Relaxed structures: Fm-3m Cu(111) on R-3m TlErS2(0001)

9 cells of Cu(111) on 4 of TlErS2(0001), with [1-10] along [1-210]; the film is strained by +4.2% and +4.2% in the plane and −2.8% along its normal. The learned potential PET-MAD placed the film on the substrate, for up to three pairs of terminations. DFT then relaxed up to 6 Å on each side of the interface, with the rest of the substrate held and the rest of the film rigid, and the same atoms of each slab alone.

The interface (Cu54Er12S24Tl12), relaxed in r2SCAN+rVV10:
102
Lattice="-7.8907 0 0 3.9454 -6.8336 0 0 0 48" pbc="T T F"
Tl -2.065 -3.468 7.065
Tl -4.038 -0.051 7.065
S -0.037 -4.573 8.927
S -2.01 -1.156 8.927
S -3.921 -4.535 8.993
S -5.894 -1.118 8.993
Er 1.985 -5.684 10.433
Er 0.013 -2.267 10.433
Er -1.99 -5.7 10.51
Er -3.962 -2.283 10.51
S 0.03 -6.81 12
S -1.943 -3.393 12
S 1.94 -3.43 11.979
S -0.033 -0.014 11.979
Tl -3.945 -4.556 14.231
Tl 0 -4.556 14.231
Tl -5.918 -1.139 14.231
Tl -1.973 -1.139 14.231
S -1.973 -5.695 16.488
S 1.973 -5.695 16.488
S -3.945 -2.278 16.488
S 0 -2.278 16.488
Er -1.973 -3.417 17.966
Er 1.973 -3.417 17.966
Er -3.945 0 17.966
Er 0 0 17.966
S -3.945 -4.556 19.444
S 0 -4.556 19.444
S -5.918 -1.139 19.444
S -1.973 -1.139 19.444
Tl -1.973 -5.695 21.701
Tl 1.973 -5.695 21.701
Tl -3.945 -2.278 21.701
Tl 0 -2.278 21.701
S -1.996 -3.429 23.938
S -3.915 -6.817 23.982
S -5.89 -3.396 23.982
S -3.98 -0.019 23.957
Er 0.007 -4.545 25.401
Er -1.962 -1.136 25.4
Er -3.942 -4.554 25.46
Er -5.939 -1.15 25.493
S -1.935 -5.672 26.941
S 1.961 -5.699 26.875
S -3.91 -2.252 26.939
S -0.047 -2.302 26.9
Tl -1.937 -3.393 28.75
Tl 0.261 -6.686 28.771
Cu -2.164 -5.046 31.047
Cu -3.484 -2.755 31.046
Cu -4.787 -5.036 31.05
Cu 0.477 -5.009 31.059
Cu -6.094 -2.763 31.052
Cu -0.803 -2.736 31.078
Cu -7.419 -0.47 31.051
Cu -4.82 -0.496 31.071
Cu -2.132 -0.486 31.064
Cu 0.489 -6.559 33.044
Cu 3.114 -6.558 33.016
Cu -2.137 -6.545 33.015
Cu -3.455 -4.275 33.021
Cu -0.827 -4.29 33.023
Cu 1.801 -4.286 33.016
Cu -4.757 -2.007 33.013
Cu -2.149 -2.001 33.025
Cu 0.496 -1.998 33.027
Cu -3.424 -5.821 35.007
Cu -0.8 -5.809 35.021
Cu 1.838 -5.814 35.011
Cu -4.744 -3.532 35.009
Cu -2.111 -3.537 35.006
Cu 0.52 -3.542 35.013
Cu -6.051 -1.255 35.003
Cu -3.423 -1.268 35.02
Cu -0.8 -1.254 35.012
Cu -4.738 -5.053 37
Cu -2.108 -5.053 37
Cu 0.522 -5.053 37
Cu -6.053 -2.776 37
Cu -3.423 -2.776 37
Cu -0.793 -2.776 37
Cu -7.368 -0.498 37
Cu -4.738 -0.498 37
Cu -2.108 -0.498 37
Cu -2.11 -6.574 38.983
Cu 0.521 -6.574 38.983
Cu 3.151 -6.574 38.983
Cu -3.425 -4.296 38.983
Cu -0.794 -4.296 38.983
Cu 1.836 -4.296 38.983
Cu -4.74 -2.018 38.983
Cu -2.11 -2.018 38.983
Cu 0.521 -2.018 38.983
Cu -3.424 -5.812 40.947
Cu -0.793 -5.812 40.947
Cu 1.837 -5.812 40.947
Cu -4.739 -3.534 40.947
Cu -2.109 -3.534 40.947
Cu 0.522 -3.534 40.947
Cu -6.054 -1.256 40.947
Cu -3.424 -1.256 40.947
Cu -0.793 -1.256 40.947

The strained slab of Fm-3m Cu(111) alone (Cu54), relaxed in r2SCAN+rVV10:
54
Lattice="-7.8907 0 0 3.9454 -6.8336 0 0 0 23.04" pbc="T T F"
Cu -4.785 -5.027 6.583
Cu -2.155 -5.027 6.583
Cu 0.475 -5.027 6.583
Cu -6.1 -2.75 6.583
Cu -3.47 -2.749 6.582
Cu -0.839 -2.749 6.583
Cu -7.415 -0.471 6.583
Cu -4.786 -0.472 6.582
Cu -2.155 -0.472 6.583
Cu -2.151 -6.547 8.538
Cu 0.479 -6.548 8.537
Cu 3.109 -6.548 8.537
Cu -3.467 -4.27 8.537
Cu -0.837 -4.269 8.537
Cu 1.794 -4.27 8.538
Cu -4.781 -1.992 8.537
Cu -2.151 -1.992 8.537
Cu 0.479 -1.991 8.538
Cu -3.447 -5.799 10.526
Cu -0.816 -5.798 10.526
Cu 1.813 -5.799 10.526
Cu -4.762 -3.521 10.526
Cu -2.132 -3.521 10.526
Cu 0.498 -3.521 10.526
Cu -6.077 -1.243 10.526
Cu -3.447 -1.243 10.526
Cu -0.817 -1.243 10.526
Cu -4.763 -5.038 12.51
Cu -2.133 -5.038 12.51
Cu 0.498 -5.038 12.51
Cu -6.078 -2.761 12.51
Cu -3.448 -2.761 12.51
Cu -0.818 -2.761 12.51
Cu -7.393 -0.483 12.51
Cu -4.763 -0.483 12.51
Cu -2.133 -0.483 12.51
Cu -2.135 -6.559 14.492
Cu 0.496 -6.559 14.492
Cu 3.126 -6.559 14.492
Cu -3.45 -4.281 14.492
Cu -0.819 -4.281 14.492
Cu 1.811 -4.281 14.492
Cu -4.765 -2.003 14.492
Cu -2.134 -2.003 14.492
Cu 0.496 -2.003 14.492
Cu -3.449 -5.797 16.457
Cu -0.818 -5.797 16.457
Cu 1.812 -5.797 16.457
Cu -4.764 -3.519 16.457
Cu -2.134 -3.519 16.457
Cu 0.497 -3.519 16.457
Cu -6.079 -1.242 16.457
Cu -3.449 -1.242 16.457
Cu -0.818 -1.242 16.457
